Relaxed surfaces of Ta4ZnB (P4/mcc)

Miller indices refer to the conventional cell with roughly a = 6.1 Å, c = 5.0 Å. A slab's termination, or an adsorbate's site, needn't be the most stable one. Unless it was free, the lattice is the bulk crystal's, which may come from another functional.

A (211) slab (10 B, 40 Ta and 10 Zn atoms), relaxed in r2SCAN:
60
Lattice="7.8114 0 0 1.4959 9.7535 0 0 0 25.5634" pbc="T T F"
Zn 7.028 0.523 7.318
B 7.914 5.421 7.603
Ta 2.824 2.536 7.739
Ta 3.881 7.461 7.868
Ta 5.645 5.12 7.997
Ta 5.914 9.506 8.047
Ta 7.881 3.232 8.137
Ta 8.242 7.648 8.069
Ta 2.246 5.267 8.35
Zn 5.418 2.261 8.387
Ta 1.65 0.342 8.609
B 5.995 7.322 8.888
Zn 3.912 3.75 9.798
B 4.726 8.501 9.803
Ta 7.61 5.676 9.934
Ta 7.09 0.766 10.178
Ta 2.319 7.886 10.242
Ta 3.81 1.095 10.439
Ta 1.402 2.751 10.431
Ta 4.729 6.228 10.483
Ta 6.919 8.389 10.713
Ta 6.314 3.435 10.865
B 1.56 0.374 10.992
Zn 2.282 5.253 11.034
Zn 8.537 6.798 12.187
B 7.649 2.025 12.281
Ta 4.458 8.636 12.25
Ta 3.942 3.713 12.558
Ta 5.469 1.143 12.657
Ta 1.58 9.336 12.729
Ta 6.066 5.73 12.834
Ta 0.681 4.17 12.906
Ta 2.207 1.599 13.005
B 6.312 3.288 13.282
Ta 3.188 6.431 13.313
Zn 6.92 8.268 13.377
Zn 3.867 0.06 14.529
B 4.59 4.939 14.572
Ta 7.647 1.877 14.699
Ta 8.538 6.677 14.851
Ta 4.748 2.562 15.132
Ta 2.34 4.218 15.124
Ta 2.917 8.839 15.08
Ta 5.327 7.18 15.321
Ta 6.871 4.547 15.385
Ta 7.847 9.391 15.63
Zn 2.238 1.563 15.765
B 2.92 6.565 15.761
B 1.65 7.745 16.675
Ta 4.499 4.971 16.954
Ta 3.904 0.046 17.214
Zn 0.731 3.052 17.176
Ta 6.08 2.081 17.427
Ta 1.731 5.56 17.516
Ta 7.215 7.418 17.495
Ta 0.504 0.193 17.566
Ta 3.764 7.606 17.695
Ta 3.326 2.776 17.824
B 7.543 9.645 17.961
Zn 6.933 4.79 18.246

A (212) slab (12 B, 48 Ta and 12 Zn atoms), relaxed in r2SCAN:
72
Lattice="7.8114 0 0 3.1577 12.6531 0 0 0 25.8597" pbc="T T F"
Zn 10.066 12.493 7.282
Ta 4.536 11.134 7.837
Ta 0.748 1.917 8.032
Ta 3.204 6.914 8.313
Ta 10.187 9.776 8.434
Ta 5.297 1.72 8.61
B 2.91 2.494 8.62
B 4.494 8.888 8.611
Ta 4.363 4.537 8.689
Zn 7.011 5.427 8.976
Ta 6.818 9.594 8.954
Zn 8.545 11.723 9.135
Ta 2.942 0.244 9.237
Ta 1.689 4.363 9.331
Ta 8.7 7.592 9.754
Ta 0.114 0.1 10.009
Ta 5.435 7.375 10.034
B 1.679 2.064 10.124
B 3.264 8.381 10.135
Ta 7.131 2.866 10.224
Ta 4.583 10.307 10.487
Ta 3.828 2.781 10.751
Ta 2.964 6.099 11.044
Zn 5.469 4.905 11.084
Zn 7.049 11.204 11.118
Ta 9.489 9.972 11.179
Ta 5.481 0.674 11.43
Ta 7.906 5.746 11.786
Ta 2.203 0.548 12.011
Ta 7.026 8.63 11.953
B 7.645 1.37 12.174
Ta 1.375 3.345 12.2
B 9.216 7.701 12.201
Ta 3.786 8.452 12.546
Zn 3.833 4.311 12.901
Ta 2.993 11.732 12.868
Ta 6.315 3.183 12.992
Zn 5.474 10.603 12.959
Ta 5.522 6.463 13.314
B 6.316 0.892 13.686
B 7.903 7.214 13.659
Ta 7.932 11.57 13.66
Ta 3.947 1.713 13.849
Ta 2.281 6.285 13.906
Ta 9.213 9.169 14.074
Ta 0.669 1.588 14.43
Zn 2.258 3.711 14.742
Ta 7.63 4.943 14.681
Ta 6.343 8.816 14.816
Zn 3.838 10.01 14.776
Ta 5.479 12.133 15.108
Ta 4.724 4.608 15.372
Ta 9.988 12.049 15.636
B 4.471 0.197 15.735
B 6.043 6.534 15.725
Ta 3.872 7.54 15.826
Ta 6.035 2.162 15.851
Ta 8.419 7.323 16.106
Ta 7.618 10.551 16.529
Ta 3.208 2.018 16.623
Zn 8.574 3.192 16.724
Ta 2.489 5.321 16.906
Zn 10.107 9.488 16.884
Ta 0.852 0.542 17.249
B 4.813 6.027 17.249
Ta 4.944 10.378 17.171
B 6.398 12.421 17.24
Ta 6.931 5.139 17.426
Ta 6.103 8.001 17.547
Ta 5.402 0.345 17.828
Ta 4.771 3.78 18.023
Zn 7.053 2.421 18.578

A (212) slab (18 B, 72 Ta and 18 Zn atoms), relaxed in r2SCAN:
108
Lattice="7.8114 0 0 3.1577 12.6531 0 0 0 31.3396" pbc="T T F"
Zn 10.079 12.497 7.274
Ta 4.548 11.129 7.838
Ta 0.759 1.923 8.03
Ta 3.215 6.904 8.309
Ta 10.196 9.772 8.426
Ta 5.304 1.722 8.601
B 2.927 2.501 8.633
B 4.5 8.884 8.624
Ta 4.384 4.533 8.7
Zn 7.023 5.434 8.978
Ta 6.822 9.593 8.957
Zn 8.553 11.724 9.127
Ta 2.954 0.248 9.231
Ta 1.701 4.363 9.332
Ta 8.709 7.585 9.742
Ta 0.126 0.099 9.996
Ta 5.443 7.372 10.043
B 1.686 2.064 10.123
B 3.276 8.377 10.124
Ta 7.133 2.87 10.208
Ta 4.59 10.306 10.497
Ta 3.829 2.785 10.777
Ta 2.972 6.083 11.045
Zn 5.475 4.901 11.102
Zn 7.052 11.203 11.115
Ta 9.495 9.972 11.158
Ta 5.485 0.673 11.429
Ta 7.909 5.755 11.79
Ta 2.21 0.548 12.007
Ta 7.027 8.628 11.961
B 7.665 1.371 12.128
Ta 1.384 3.354 12.196
B 9.234 7.702 12.161
Ta 3.795 8.45 12.538
Ta 2.979 11.733 12.835
Ta 6.328 3.16 12.984
Zn 3.871 4.319 12.968
Zn 5.475 10.636 12.993
Ta 5.525 6.463 13.345
B 6.292 0.875 13.695
B 7.892 7.207 13.677
Ta 7.926 11.57 13.655
Ta 3.937 1.711 13.835
Ta 2.261 6.272 13.872
Ta 9.214 9.174 14.029
Ta 0.679 1.55 14.377
Ta 7.635 4.919 14.672
Zn 2.293 3.698 14.76
Ta 6.356 8.845 14.824
Zn 3.881 10.024 14.766
Ta 5.511 12.189 15.214
Ta 4.756 4.64 15.529
Ta 10.027 12.04 15.622
B 4.617 0.265 15.662
B 6.186 6.581 15.678
Ta 3.934 7.46 15.717
Ta 6.047 2.206 15.811
Ta 8.45 7.31 16.125
Ta 7.605 10.654 16.516
Zn 8.51 3.149 16.579
Zn 10.08 9.475 16.573
Ta 3.168 1.928 16.668
Ta 2.312 5.296 16.963
Ta 4.747 10.325 17.311
Ta 0.731 0.574 17.467
Ta 6.866 5.135 17.504
B 4.511 5.972 17.644
Ta 6.035 7.929 17.684
B 6.069 12.292 17.662
Ta 5.278 0.384 17.995
Zn 8.486 8.863 18.347
Zn 6.932 2.527 18.372
Ta 4.475 3.687 18.355
Ta 3.171 7.766 18.505
Ta 10.166 11.049 18.801
Ta 1.608 3.492 19.143
B 3.138 5.475 19.212
B 4.727 11.797 19.179
Ta 8.593 6.298 19.333
Ta 6.934 10.872 19.379
Ta 2.894 1.092 19.55
Ta 5.318 6.173 19.91
Zn 5.329 1.945 20.238
Zn 6.908 8.296 20.225
Ta 4.466 9.528 20.182
Ta 7.831 0.763 20.294
Ta 6.974 4.061 20.562
Ta 9.371 9.193 20.843
Ta 3.67 3.976 21.132
B 1.306 4.782 21.216
B 2.874 11.123 21.216
Ta 2.866 6.747 21.343
Ta 8.518 12.127 21.296
Ta 5.252 11.914 21.598
Ta 1.291 2.484 22.008
Ta 7.849 6.598 22.109
Zn 5.408 7.775 22.213
Zn 3.781 1.412 22.361
Ta 7.139 9.906 22.383
Ta 6.419 2.314 22.639
B 7.876 4.346 22.707
Ta 5.5 5.124 22.739
B 9.461 10.615 22.715
Ta 3.765 9.727 22.913
Ta 10.746 12.596 23.031
Ta 2.233 4.923 23.31
Ta 9.412 8.371 23.502
Zn 3.882 7.002 24.066

A (112) slab (10 B, 40 Ta and 10 Zn atoms), relaxed in r2SCAN:
60
Lattice="8.5266 0 0 0 9.8676 0 0 0 24.8579" pbc="T T F"
Ta 2.314 0.738 7.778
Ta 1.949 5.672 7.778
Zn 8.427 1.964 7.869
Zn 4.363 6.898 7.869
Ta 7.813 4.648 8.199
Ta 4.977 9.582 8.199
Ta 5.061 4.202 8.308
Ta 7.729 9.136 8.308
B 4.231 2.007 8.435
B 0.032 6.941 8.435
Ta 2.255 3.188 8.844
Ta 2.008 8.122 8.844
Ta 6.261 1.853 9.49
Ta 6.529 6.787 9.49
B 4.273 3.01 10.177
B 8.517 7.944 10.177
Ta 0.724 0.466 10.308
Ta 3.519 0.768 10.283
Zn 0.013 3.078 10.289
Ta 3.539 5.4 10.308
Ta 0.744 5.701 10.283
Zn 4.251 8.012 10.289
Ta 6.223 4.409 10.943
Ta 6.567 9.343 10.943
Ta 2.35 3.097 11.733
Ta 1.913 8.031 11.733
Ta 5.042 2.075 12.351
B 4.293 4.375 12.429
Zn 8.514 4.375 12.429
Ta 7.748 7.008 12.351
Zn 4.276 9.308 12.429
B 8.497 9.308 12.429
Ta 7.748 1.741 12.507
Ta 5.042 6.674 12.507
Ta 1.913 0.718 13.125
Ta 2.35 5.652 13.125
Ta 6.223 4.34 13.915
Ta 6.567 9.274 13.915
Zn 4.251 0.737 14.569
Ta 0.744 3.048 14.575
Ta 3.539 3.349 14.55
Zn 0.013 5.671 14.569
Ta 3.519 7.981 14.575
Ta 0.724 8.283 14.55
B 8.517 0.806 14.681
B 4.273 5.739 14.681
Ta 6.529 1.962 15.368
Ta 6.261 6.896 15.368
Ta 2.008 0.627 16.014
Ta 2.255 5.561 16.014
B 0.032 1.808 16.423
B 4.231 6.742 16.423
Ta 5.061 4.547 16.55
Ta 7.729 9.481 16.55
Ta 7.813 4.101 16.659
Ta 4.977 9.035 16.659
Zn 4.363 1.852 16.989
Zn 8.427 6.785 16.989
Ta 1.949 3.077 17.08
Ta 2.314 8.011 17.08

A (101) slab (6 B, 24 Ta and 6 Zn atoms), relaxed in r2SCAN:
36
Lattice="6.0292 0 0 0 7.8114 0 0 0 25.3365" pbc="T T F"
Zn 6.012 4.062 7.616
Ta 2.141 2.347 7.733
Ta 4.957 6.667 7.676
B 3.034 0.219 8.164
Ta 4.918 1.571 8.312
Ta 2.23 5.687 8.268
Ta 1.004 0.14 9.361
Ta 3.827 3.872 9.515
B 3.006 1.463 9.709
Zn 0.014 5.443 9.781
Ta 3.919 7.129 10.127
Ta 1.13 3.022 10.188
Ta 4.914 1.774 11.266
Ta 2.166 5.45 11.429
B 3.016 3.222 11.738
Zn 0.031 7.095 11.739
Ta 2.177 0.941 11.968
Ta 4.937 4.643 12.138
Ta 1.092 3.334 13.199
Ta 3.853 7.037 13.369
Zn 5.998 0.883 13.597
B 3.013 4.755 13.599
Ta 3.863 2.528 13.907
Ta 1.115 6.203 14.071
Ta 4.899 4.956 15.149
Ta 2.11 0.848 15.209
Zn 6.015 2.534 15.556
B 3.023 6.514 15.627
Ta 2.202 4.105 15.821
Ta 5.025 0.026 15.975
Ta 1.111 6.406 17.024
Ta 3.799 2.29 17.068
B 2.995 7.758 17.173
Ta 3.888 5.631 17.604
Ta 1.072 1.31 17.66
Zn 0.018 3.915 17.72

A (102) slab (10 B, 40 Ta and 10 Zn atoms), relaxed in r2SCAN:
60
Lattice="6.0292 0 0 0 13.0412 0 0 0 26.3806" pbc="T T F"
Ta 2.297 1 8.042
B 3.021 12.002 7.994
Ta 3.718 7.27 8.131
Zn 6.02 2.481 8.387
Zn 0.033 8.873 8.379
Ta 5.011 12.965 8.402
Ta 1.04 6.294 8.46
Ta 4.862 4.885 9.044
Ta 1.111 11.372 8.983
Ta 3.898 10.376 9.26
Ta 2.174 3.904 9.388
B 3.043 12.599 9.721
B 2.988 6.12 9.985
Ta 2.139 8.35 10.145
Ta 3.862 1.85 10.187
Ta 1.11 0.836 10.52
Ta 4.951 7.368 10.525
Zn 0.025 3.289 10.883
Zn 6.012 9.816 10.871
Ta 4.932 12.308 11.197
Ta 1.058 5.752 11.284
Ta 2.18 11.33 11.613
Ta 3.897 4.768 11.695
B 3.019 6.962 11.87
B 3.011 0.522 12.031
Ta 3.827 9.254 12.436
Ta 2.166 2.76 12.461
Ta 4.938 1.775 12.862
Ta 1.119 8.263 12.863
Zn 6.014 10.778 13.143
Zn 0.015 4.253 13.238
Ta 1.091 0.216 13.518
Ta 4.91 6.769 13.518
Ta 2.202 5.778 13.944
Ta 3.863 12.272 13.919
B 3.018 1.468 14.35
B 3.01 8.07 14.511
Ta 2.133 10.264 14.685
Ta 3.85 3.702 14.768
Ta 4.971 9.28 15.097
Ta 1.097 2.724 15.183
Zn 0.017 5.216 15.509
Zn 6.004 11.743 15.498
Ta 4.92 1.155 15.861
Ta 1.078 7.664 15.856
Ta 2.167 0.141 16.194
Ta 3.89 6.682 16.236
B 3.041 8.912 16.395
B 2.986 2.432 16.659
Ta 3.856 11.128 16.993
Ta 2.131 4.656 17.121
Ta 1.167 10.146 17.337
Ta 4.918 3.66 17.397
Ta 4.989 8.738 17.92
Ta 1.018 2.067 17.979
Zn 5.996 6.159 18.002
Zn 0.009 12.551 17.993
Ta 2.311 7.762 18.249
Ta 3.733 0.991 18.339
B 3.008 3.03 18.387

A (111) slab (8 B, 32 Ta and 8 Zn atoms), relaxed in r2SCAN:
48
Lattice="7.8114 0 0 3.1577 7.1447 0 0 0 27.5624" pbc="T T F"
Ta 3.374 6.156 7.714
Zn 7.046 4.653 7.871
Ta 1.539 3.331 8.226
B 1.351 0.886 8.384
Ta 7.069 1.772 8.378
Ta 3.711 1.431 8.883
Ta 8.762 6.53 9.107
Zn 5.37 3.508 9.54
Ta 5.468 6.235 9.467
B 0.115 0.047 9.737
Ta 2.951 4.748 10.022
Ta 1.433 1.798 10.538
Ta 7.858 4.213 10.587
Ta 6.35 1.329 11.11
Zn 3.909 2.534 11.343
B 9.203 6.002 11.485
Ta 7.03 6.973 11.549
Ta 3.789 6.624 12.048
Ta 5.515 4.478 12.312
Ta 2.243 4.173 12.747
B 7.87 5.123 12.834
Zn 2.296 1.471 13.019
Ta 7.611 2.679 13.206
Ta 9.212 6.924 13.674
Ta 4.749 2.169 13.889
Ta 6.35 6.414 14.356
Zn 0.696 0.477 14.544
B 6.091 3.971 14.728
Ta 3.906 4.92 14.816
Ta 8.446 4.616 15.25
Ta 2.36 2.47 15.515
Ta 6.931 2.121 16.013
B 4.758 3.091 16.077
Zn 10.052 6.559 16.22
Ta 4.453 0.62 16.452
Ta 1.558 0.151 17.024
Ta 6.103 4.88 16.976
Ta 3.199 4.346 17.54
B 2.877 1.902 17.825
Zn 8.591 5.586 18.022
Ta 8.493 2.858 18.095
Ta 5.199 2.563 18.456
Ta 7.092 0.518 18.68
Ta 3.734 0.176 19.185
B 1.641 1.063 19.178
Ta 4.611 5.763 19.336
Zn 6.915 4.441 19.692
Ta 2.776 2.938 19.848
